Relaxed structures from a DFT study of acetylacetone (enol) adsorbed on a free monolayer of h-BN

They can include metastable forms and reference structures, such as a clean host or a free molecule. Learned potentials proposed many of the starting structures, and made any amorphous part.

A slab (B25C5H8N25O2), relaxed in r2SCAN+rVV10 with the first atom held:
65
Lattice="12.5026 0 0 -6.2513 10.8276 0 0 0 21" pbc="T T F"
B 0 1.444 5.028
N 1.25 0.72 5.041
N 6.251 0.721 5.05
N 8.751 0.72 5.037
N 11.253 0.721 5.038
B 7.502 1.443 5.033
B 10.002 1.445 5.037
N 0 2.885 5.024
N 7.501 2.886 5.034
N 10.002 2.886 5.026
B -1.25 3.609 5.038
B 8.753 3.609 5.039
N -1.25 5.052 5.038
N 8.752 5.052 5.043
N 3.751 0.72 5.062
B 2.5 1.443 5.054
B 5.001 1.442 5.058
N 2.5 2.886 5.067
N 5.001 2.886 5.07
B 1.248 3.608 5.053
B 3.75 3.608 5.076
B 6.253 3.609 5.058
N 1.25 5.051 5.066
N 3.751 5.051 5.084
N 6.252 5.051 5.07
B -2.5 5.772 5.05
B -0.002 5.772 5.063
B 2.499 5.772 5.081
B 5.002 5.773 5.083
B 7.503 5.772 5.066
N -2.5 7.217 5.065
N 0 7.217 5.074
N 2.5 7.217 5.087
N 5.001 7.217 5.088
N 7.502 7.217 5.075
B -3.75 7.938 5.07
B -1.25 7.938 5.07
B 1.249 7.938 5.08
B 3.751 7.938 5.086
B 6.252 7.938 5.08
N -3.751 9.383 5.067
N -1.25 9.383 5.069
N 1.25 9.383 5.074
N 3.751 9.383 5.078
N 6.251 9.383 5.074
B -5 10.105 5.059
B -2.5 10.104 5.064
B 0 10.104 5.063
B 2.5 10.105 5.062
B 5.001 10.105 5.062
H 6.835 1.997 7.693
H 0.004 0.555 7.949
H 0.861 2.124 7.862
O -1.217 3.546 8.078
H 9.811 3.84 8.085
C -1.232 2.302 8.24
O 8.817 3.568 8.152
C 10.042 1.583 8.346
C 8.848 2.263 8.308
H 7.585 0.538 8.392
C 0.069 1.564 8.358
H 10.045 0.509 8.464
C 7.516 1.621 8.458
H 0.326 1.477 9.418
H 7.092 1.894 9.428

A slab (B25C5H8N25O2), relaxed in r2SCAN+rVV10 with the first atom held:
65
Lattice="12.5026 0 0 -6.2513 10.8276 0 0 0 21" pbc="T T F"
B 0 1.444 5.028
N 1.249 0.722 5.027
N 3.751 0.722 5.027
N 6.251 0.722 5.047
N 11.252 0.722 5.045
B 2.502 1.444 5.026
B 5 1.445 5.031
N -0.001 2.887 5.031
N 2.501 2.887 5.009
N 5.001 2.887 5.016
B 1.252 3.608 5.022
B 3.752 3.609 5.014
B 6.249 3.609 5.044
N 1.25 5.053 5.016
N 3.75 5.054 4.996
N 6.251 5.053 5.045
B 0.001 5.774 5.043
B 2.502 5.774 5.002
B 5 5.773 5.029
N 2.5 7.219 5.015
N 5 7.218 5.046
B 1.25 7.941 5.036
B 3.75 7.94 5.033
N 1.25 9.384 5.048
N 3.75 9.384 5.046
B -5 10.107 5.047
B -2.501 10.108 5.05
B 2.5 10.106 5.049
B 5 10.106 5.048
N 8.751 0.722 5.057
B 7.5 1.445 5.055
B 10.001 1.444 5.055
N 7.501 2.888 5.058
N 10.002 2.887 5.065
B -1.25 3.609 5.053
B 8.75 3.609 5.067
N -1.25 5.053 5.064
N 8.751 5.053 5.072
B -2.502 5.775 5.071
B 7.5 5.774 5.064
N -2.501 7.219 5.071
N 0 7.218 5.053
N 7.501 7.219 5.067
B -3.752 7.941 5.067
B -1.251 7.941 5.062
B 6.251 7.94 5.059
N -3.751 9.384 5.056
N -1.251 9.384 5.057
N 6.251 9.385 5.058
B -0.001 10.107 5.051
H 0.177 0.682 7.691
H 3.603 6.239 7.821
H 1.817 6.294 7.92
O 3.778 3.726 8.05
O 2.543 1.588 8.138
H 3.282 2.305 8.065
C 2.699 4.345 8.214
C 1.436 2.278 8.298
C 1.456 3.653 8.33
C 2.724 5.842 8.325
H -0.692 2.069 8.399
C 0.207 1.458 8.457
H 0.533 4.201 8.451
H 0.234 0.952 9.425
H 2.786 6.113 9.383

A slab (B25C5H8N25O2), relaxed in r2SCAN+rVV10 with the first atom held:
65
Lattice="12.5026 0 0 -6.2513 10.8276 0 0 0 21" pbc="T T F"
B 0 1.444 5.028
N 1.248 0.719 5.039
N 11.251 0.721 5.047
N -0.001 2.886 5.011
N 10 2.886 5.039
B -1.25 3.607 5.027
B 1.249 3.609 5.034
N -1.251 5.05 5.039
N 1.25 5.052 5.023
N 3.749 0.72 5.088
N 6.25 0.72 5.103
N 8.751 0.72 5.09
B 2.498 1.443 5.067
B 4.998 1.442 5.096
B 7.5 1.442 5.093
B 10.001 1.443 5.058
N 2.499 2.886 5.059
N 4.999 2.886 5.092
N 7.5 2.885 5.086
B 3.748 3.607 5.077
B 6.249 3.607 5.089
B 8.751 3.607 5.061
N 3.749 5.051 5.076
N 6.25 5.051 5.088
N 8.751 5.051 5.067
B -2.5 5.772 5.058
B 0.002 5.771 5.052
B 2.498 5.772 5.063
B 4.998 5.772 5.085
B 7.5 5.773 5.08
N -2.502 7.216 5.079
N -0.001 7.216 5.082
N 2.499 7.217 5.082
N 5 7.217 5.086
N 7.5 7.217 5.082
B -3.752 7.939 5.08
B -1.25 7.938 5.086
B 1.249 7.937 5.09
B 3.748 7.938 5.086
B 6.249 7.938 5.08
N -3.752 9.382 5.078
N -1.252 9.382 5.098
N 1.249 9.382 5.101
N 3.749 9.383 5.087
N 6.25 9.383 5.069
B -5.001 10.105 5.058
B -2.502 10.105 5.089
B -0.001 10.104 5.102
B 2.499 10.104 5.093
B 4.999 10.105 5.064
H 6.258 10.539 7.671
H 9.694 4.813 7.893
H -1.523 6.055 7.96
H 1.052 3.055 8.102
O 0.372 4.407 8.089
O 1.051 2.028 8.172
C -0.217 1.714 8.332
C -0.821 4.062 8.259
C -1.188 2.686 8.373
C -1.881 5.118 8.38
H 10.953 0.046 8.47
C 12.019 0.26 8.477
H 10.279 2.405 8.498
H -2.104 5.275 9.44
H 6.201 10.732 9.416

A slab (B25C5H8N25O2), relaxed in r2SCAN+rVV10 with the first atom held:
65
Lattice="12.5026 0 0 -6.2513 10.8276 0 0 0 21" pbc="T T F"
B 0 1.444 5.028
N 1.251 0.72 5.031
N 3.751 0.72 5.039
N 6.251 0.72 5.047
N 8.752 0.719 5.022
N 11.252 0.72 5.02
B 2.5 1.442 5.026
B 5.002 1.442 5.045
B 7.502 1.442 5.037
B 10.002 1.443 5.01
N 0 2.885 5.021
N 2.501 2.885 5.029
N 7.502 2.885 5.05
N 10.002 2.885 5.009
B -1.25 3.609 5.028
B 1.249 3.608 5.038
B 8.754 3.608 5.037
N -1.25 5.051 5.03
N 1.25 5.051 5.046
B -0.001 5.771 5.047
B 2.5 10.104 5.042
B 5.001 10.105 5.047
N 5.001 2.885 5.058
B 3.75 3.607 5.051
B 6.252 3.607 5.062
N 3.751 5.051 5.064
N 6.252 5.05 5.072
N 8.752 5.051 5.053
B -2.499 5.771 5.053
B 2.499 5.771 5.062
B 5.001 5.772 5.073
B 7.503 5.772 5.069
N -2.5 7.216 5.065
N 0 7.216 5.058
N 2.501 7.216 5.067
N 5.001 7.216 5.077
N 7.502 7.216 5.076
B -3.75 7.937 5.07
B -1.25 7.937 5.061
B 1.25 7.937 5.061
B 3.75 7.937 5.069
B 6.252 7.938 5.075
N -3.751 9.382 5.066
N -1.25 9.382 5.058
N 1.25 9.382 5.054
N 3.751 9.382 5.058
N 6.251 9.382 5.067
B -5.001 10.104 5.053
B -2.5 10.103 5.053
B 0 10.103 5.051
H 3.022 1.698 7.696
H 9.023 2.305 7.834
H 9.761 0.678 7.934
O -1.303 3.574 8.075
H 0.191 3.756 8.09
C 11.121 2.33 8.228
O 1.16 3.409 8.158
C -0.211 1.52 8.333
C 9.767 1.691 8.338
C 1.031 2.109 8.304
H 2.159 0.292 8.373
H 12.207 0.449 8.443
C 2.309 1.367 8.453
H 2.748 1.595 9.428
H 9.496 1.628 9.396
